Relaxed structures from a DFT study of the gas-phase ligand exchange SnCl4 + AlI3 → SnCl3I + AlClI2

They can include metastable forms and fragments. Learned potentials proposed many of the starting structures.

A free molecule (3 Cl, 1 I and 1 Sn atoms, singlet), relaxed in ωB97X-D3(BJ):
5
pbc="F F F"
Sn -0.009 0.019 -0.017
Cl -1.101 1.661 1.135
Cl -1.468 -0.865 -1.535
Cl 1.701 0.997 -1.173
I 0.877 -1.812 1.59

The products' complex (1 Al, 4 Cl, 3 I and 1 Sn atoms, singlet), relaxed in ωB97X-D3(BJ):
9
pbc="F F F"
Sn 0.121 0.932 1.381
Cl 0.166 1.188 -1.009
Cl -0.267 3.166 1.763
Cl 0.757 -1.762 0.28
Cl 2.218 0.636 2.205
Al -0.035 -1.075 -1.593
I 1.418 -1.345 -3.533
I -2.445 -1.433 -1.817
I -1.934 -0.307 2.322

The reactants' complex (1 Al, 4 Cl, 3 I and 1 Sn atoms, singlet), relaxed in ωB97X-D3(BJ):
9
pbc="F F F"
Sn 1.432 0.559 -0.456
Cl 1.863 2.747 -1.006
Cl 2.663 -0.417 -2.147
Cl 2.421 -0.364 1.383
Cl -0.476 -0.818 -1.301
Al -1.83 -0.621 0.511
I -1.265 -2.413 2.062
I -0.686 1.583 1.184
I -4.122 -0.258 -0.231
